Relaxed structures: P-31m Ta2N(0001) on Pm-3m MgPd(110)

5 cells of Ta2N(0001) on 8 of MgPd(110), with [1-100] along [1-10]; the film is strained by −2.8% and −4.8% in the plane and +4.5% along its normal. The learned potential PET-MAD placed the film on the substrate, for up to three pairs of terminations. DFT then relaxed up to 6 Å on each side of the interface, with the rest of the substrate held and the rest of the film rigid, and the same atoms of each slab alone.

The interface (48 Mg, 45 N, 48 Pd and 90 Ta atoms), relaxed in r2SCAN+rVV10:
231
Lattice="0 8.8875 0 -12.5688 -4.4437 0 0 0 40.32" pbc="T T F"
Mg -9.427 -2.22 6.815
Mg -6.285 -2.22 6.815
Mg -9.427 2.223 6.815
Mg -6.285 2.223 6.815
Mg -3.143 2.223 6.815
Mg -0.001 2.223 6.815
Mg -3.143 6.667 6.815
Mg -0.001 6.667 6.815
Pd -10.997 0.001 7.044
Pd -7.855 0.001 7.044
Pd -4.713 0.001 7.044
Pd -1.571 0.001 7.044
Pd -10.997 4.445 7.044
Pd -7.855 4.445 7.044
Pd -4.713 4.445 7.044
Pd -1.571 4.445 7.044
Pd -10.998 -2.223 9.106
Pd -7.855 -2.223 9.106
Mg -9.427 -0.001 9.141
Mg -6.284 -0.001 9.141
Mg -3.142 -0.001 9.141
Pd -10.998 2.221 9.106
Pd -7.855 2.221 9.106
Pd -4.713 2.221 9.106
Pd -1.571 2.221 9.106
Mg -9.427 4.442 9.141
Mg -6.284 4.442 9.141
Mg -3.142 4.442 9.141
Mg 0 4.442 9.141
Pd -4.713 6.665 9.106
Pd -1.571 6.665 9.106
Mg 0 8.886 9.141
Mg -9.427 -2.222 11.325
Mg -6.284 -2.222 11.325
Pd -10.998 0 11.325
Pd -7.855 0 11.325
Pd -4.713 0 11.325
Pd -1.571 0 11.325
Mg -9.427 2.222 11.325
Mg -6.284 2.222 11.325
Mg -3.142 2.222 11.325
Mg 0 2.222 11.325
Pd -10.998 4.444 11.325
Pd -7.855 4.444 11.325
Pd -4.713 4.444 11.325
Pd -1.571 4.444 11.325
Mg -3.142 6.666 11.325
Mg 0 6.666 11.325
Pd -10.975 -2.216 13.541
Pd -7.861 -2.215 13.546
Mg -9.423 0.003 13.542
Mg -3.148 0.001 13.535
Mg 0.001 0.011 13.524
Pd -11.004 2.228 13.51
Pd -7.847 2.226 13.54
Pd -4.722 2.228 13.537
Pd -1.582 2.226 13.52
Mg 0.001 4.444 13.524
Mg -9.423 4.452 13.541
Mg -3.147 4.452 13.536
Pd -4.726 6.669 13.542
Pd -1.569 6.671 13.527
Mg -6.288 0.006 13.563
Mg -6.29 4.448 13.561
Mg -12.517 -2.211 15.72
Pd -11.013 0.032 15.731
Pd -1.558 0.04 15.729
Mg -9.427 2.233 15.73
Pd -11.014 4.434 15.73
Pd -1.557 4.426 15.727
Mg -0.034 6.678 15.748
Mg -9.438 -2.209 15.843
Mg -6.318 -2.209 15.8
Pd -7.891 0.009 15.764
Pd -4.689 -0.004 15.752
Mg -6.288 2.231 15.823
Mg -3.175 2.234 15.763
Pd -7.887 4.458 15.759
Pd -4.694 4.469 15.753
Mg -3.107 6.675 15.759
Pd -11.008 2.241 17.85
Pd -1.501 2.241 17.802
Mg -6.268 -0.006 17.892
Mg -6.273 4.48 17.891
Pd -4.681 6.679 17.885
Mg -9.556 -0.029 17.963
Mg -3.048 0.101 17.973
Pd -8.074 2.241 18.006
Mg -3.047 4.378 17.973
Mg -9.558 4.508 17.962
Mg -0.027 4.55 17.983
Pd -1.556 6.687 18.037
Mg -0.026 8.82 17.983
Pd -11.166 -2.201 18.123
Pd -7.751 -2.207 18.135
Pd -4.572 2.24 18.07
N -11.211 0.707 19.575
N -1.225 0.743 19.578
N -1.225 3.745 19.579
N -11.211 3.78 19.578
N -8.711 -0.664 19.729
N -3.762 -0.737 19.703
N -8.707 5.152 19.724
N -3.764 5.228 19.698
N -6.257 0.752 19.767
N -6.257 3.737 19.771
Ta -12.086 2.245 20.647
Ta -12.105 -3.656 20.734
Ta -9.565 -2.199 20.708
Ta -12.105 -0.739 20.737
Ta -2.047 2.246 20.708
Ta -2.03 5.218 20.745
Ta -2.029 8.163 20.75
Ta -9.609 0.783 20.829
Ta -4.551 0.754 20.82
Ta -7.06 2.245 20.814
Ta -9.606 3.708 20.827
Ta -4.551 3.738 20.822
Ta -4.547 6.69 20.831
Ta -7.077 -0.717 20.889
Ta -7.076 5.208 20.889
N -11.225 -2.198 22.043
N -1.141 6.689 22.035
N -8.727 2.247 22.118
N -3.663 2.246 22.083
N -6.197 6.69 22.149
Ta -0.29 5.202 23.246
Ta -0.29 8.177 23.246
Ta -10.364 -0.717 23.263
Ta -5.329 -0.703 23.318
Ta -7.856 0.759 23.307
Ta -2.803 0.751 23.271
Ta -10.393 2.245 23.344
Ta -5.342 2.246 23.316
Ta -0.325 2.244 23.295
Ta -7.856 3.734 23.307
Ta -2.802 3.742 23.271
Ta -10.364 5.209 23.262
Ta -5.33 5.196 23.318
Ta -2.82 6.689 23.288
Ta -7.879 -2.198 23.352
N -8.704 -0.704 24.605
N -3.647 -0.71 24.593
N -11.211 0.743 24.598
N -1.141 0.749 24.589
N -6.177 0.763 24.604
N -11.21 3.748 24.596
N -6.176 3.728 24.602
N -1.139 3.742 24.587
N -8.705 5.196 24.607
N -3.648 5.201 24.595
Ta -12.033 -3.674 25.894
Ta -9.527 -2.198 25.881
Ta -12.033 -0.725 25.895
Ta -7.005 -0.725 25.895
Ta -9.519 0.77 25.894
Ta -4.492 0.77 25.894
Ta -12.04 2.246 25.881
Ta -7.013 2.246 25.881
Ta -1.985 2.246 25.881
Ta -9.519 3.719 25.895
Ta -4.492 3.719 25.895
Ta -7.005 5.214 25.894
Ta -1.978 5.214 25.894
Ta -4.499 6.69 25.881
Ta -1.978 8.163 25.895
N -11.199 -2.198 27.155
N -8.685 2.245 27.155
N -3.658 2.245 27.155
N -6.172 6.689 27.155
N -1.144 6.689 27.155
Ta -7.846 -2.197 28.431
Ta -10.365 -0.723 28.419
Ta -5.338 -0.723 28.419
Ta -7.849 0.771 28.414
Ta -2.821 0.771 28.414
Ta -10.36 2.247 28.431
Ta -5.332 2.247 28.431
Ta -0.305 2.247 28.431
Ta -7.851 3.721 28.419
Ta -2.824 3.721 28.419
Ta -10.362 5.214 28.414
Ta -5.335 5.214 28.414
Ta -0.307 5.215 28.414
Ta -2.819 6.69 28.431
Ta -0.31 8.165 28.419
N -8.679 -0.703 29.725
N -3.652 -0.703 29.725
N -11.193 0.755 29.725
N -6.166 0.755 29.725
N -1.138 0.755 29.725
N -11.193 3.741 29.725
N -6.165 3.741 29.725
N -1.138 3.741 29.725
N -8.679 5.199 29.725
N -3.652 5.199 29.725
Ta -12.024 -3.663 31.038
Ta -9.522 -2.2 30.998
Ta -12.022 -0.739 31.03
Ta -6.994 -0.739 31.03
Ta -9.51 0.78 31.038
Ta -4.483 0.78 31.038
Ta -12.036 2.244 30.998
Ta -7.008 2.244 30.998
Ta -1.98 2.244 30.998
Ta -9.508 3.704 31.03
Ta -4.48 3.704 31.03
Ta -6.997 5.224 31.038
Ta -1.969 5.224 31.038
Ta -4.494 6.688 30.998
Ta -1.967 8.148 31.03
N -11.163 -2.196 32.275
N -8.65 2.247 32.275
N -3.622 2.247 32.275
N -6.136 6.691 32.275
N -1.108 6.691 32.275
Ta -10.271 -0.694 33.484
Ta -5.243 -0.694 33.484
Ta -7.752 0.755 33.489
Ta -2.724 0.755 33.489
Ta -7.757 3.75 33.484
Ta -2.729 3.75 33.484
Ta -10.265 5.199 33.489
Ta -5.238 5.199 33.489
Ta -0.21 5.199 33.489
Ta -0.216 8.194 33.484
Ta -7.775 -2.183 33.581
Ta -10.289 2.26 33.581
Ta -5.262 2.26 33.581
Ta -0.234 2.26 33.581
Ta -2.748 6.704 33.581

The strained slab of P-31m Ta2N(0001) alone (45 N and 90 Ta atoms), relaxed in r2SCAN+rVV10:
135
Lattice="0 8.8875 0 -12.5688 -4.4437 0 0 0 26.88" pbc="T T F"
N -8.74 -0.703 6.582
N -3.712 -0.703 6.582
N -11.254 0.75 6.581
N -6.226 0.75 6.581
N -1.199 0.75 6.581
N -11.254 3.741 6.582
N -6.226 3.741 6.582
N -1.199 3.741 6.582
N -8.74 5.194 6.581
N -3.713 5.194 6.581
Ta -9.536 -2.198 7.538
Ta -12.05 2.246 7.538
Ta -7.022 2.246 7.537
Ta -1.995 2.246 7.538
Ta -4.508 6.69 7.538
Ta -12.087 -3.696 7.585
Ta -12.085 -0.701 7.585
Ta -7.057 -0.701 7.585
Ta -2.03 -0.701 7.585
Ta -9.573 0.748 7.585
Ta -4.545 0.748 7.585
Ta -9.571 3.742 7.585
Ta -4.543 3.742 7.585
Ta -7.059 5.191 7.585
Ta -2.032 5.191 7.585
N -11.212 -2.198 8.87
N -8.698 2.246 8.87
N -3.67 2.246 8.87
N -6.184 6.689 8.87
N -1.157 6.689 8.87
Ta -7.87 -2.2 10.086
Ta -10.356 -0.706 10.064
Ta -5.329 -0.706 10.064
Ta -7.843 0.752 10.064
Ta -2.815 0.752 10.064
Ta -10.383 2.244 10.086
Ta -5.356 2.244 10.086
Ta -0.328 2.244 10.086
Ta -7.843 3.738 10.064
Ta -2.815 3.738 10.064
Ta -10.356 5.196 10.064
Ta -5.329 5.196 10.064
Ta -0.301 5.196 10.064
Ta -2.842 6.688 10.086
Ta -0.301 8.182 10.064
N -8.689 -0.709 11.379
N -3.661 -0.709 11.379
N -11.203 0.756 11.381
N -6.176 0.756 11.381
N -1.148 0.756 11.381
N -11.202 3.734 11.379
N -6.175 3.735 11.379
N -1.147 3.735 11.379
N -8.69 5.199 11.381
N -3.662 5.199 11.381
Ta -12.034 -3.674 12.678
Ta -9.528 -2.198 12.665
Ta -12.034 -0.725 12.679
Ta -7.007 -0.725 12.679
Ta -9.521 0.77 12.678
Ta -4.493 0.77 12.678
Ta -12.042 2.246 12.665
Ta -7.015 2.246 12.665
Ta -1.987 2.246 12.665
Ta -9.521 3.719 12.679
Ta -4.493 3.719 12.679
Ta -7.007 5.214 12.678
Ta -1.979 5.214 12.678
Ta -4.501 6.69 12.665
Ta -1.979 8.162 12.679
N -11.201 -2.199 13.94
N -8.687 2.245 13.94
N -3.659 2.245 13.94
N -6.173 6.689 13.94
N -1.146 6.689 13.94
Ta -7.848 -2.197 15.216
Ta -10.367 -0.723 15.204
Ta -5.339 -0.723 15.204
Ta -7.85 0.77 15.198
Ta -2.823 0.77 15.198
Ta -10.362 2.246 15.216
Ta -5.334 2.246 15.216
Ta -0.307 2.246 15.216
Ta -7.853 3.721 15.204
Ta -2.826 3.721 15.204
Ta -10.364 5.214 15.198
Ta -5.336 5.214 15.198
Ta -0.309 5.214 15.198
Ta -2.82 6.69 15.216
Ta -0.312 8.164 15.204
N -8.681 -0.703 16.509
N -3.653 -0.703 16.509
N -11.195 0.755 16.51
N -6.167 0.755 16.51
N -1.14 0.755 16.51
N -11.195 3.74 16.509
N -6.167 3.74 16.509
N -1.14 3.741 16.509
N -8.681 5.198 16.51
N -3.653 5.198 16.51
Ta -12.026 -3.664 17.822
Ta -9.523 -2.2 17.783
Ta -12.023 -0.74 17.815
Ta -6.996 -0.74 17.815
Ta -9.512 0.78 17.822
Ta -4.484 0.78 17.822
Ta -12.037 2.244 17.783
Ta -7.01 2.244 17.783
Ta -1.982 2.244 17.783
Ta -9.509 3.704 17.815
Ta -4.482 3.704 17.815
Ta -6.998 5.224 17.822
Ta -1.971 5.224 17.822
Ta -4.496 6.687 17.783
Ta -1.968 8.148 17.815
N -11.165 -2.197 19.06
N -8.651 2.247 19.06
N -3.624 2.247 19.06
N -6.138 6.691 19.06
N -1.11 6.691 19.06
Ta -10.272 -0.694 20.269
Ta -5.245 -0.694 20.269
Ta -7.753 0.755 20.273
Ta -2.726 0.755 20.273
Ta -7.759 3.75 20.269
Ta -2.731 3.75 20.269
Ta -10.267 5.199 20.273
Ta -5.239 5.199 20.273
Ta -0.212 5.199 20.273
Ta -0.217 8.193 20.269
Ta -7.777 -2.184 20.365
Ta -10.291 2.26 20.365
Ta -5.263 2.26 20.365
Ta -0.236 2.26 20.365
Ta -2.749 6.704 20.365
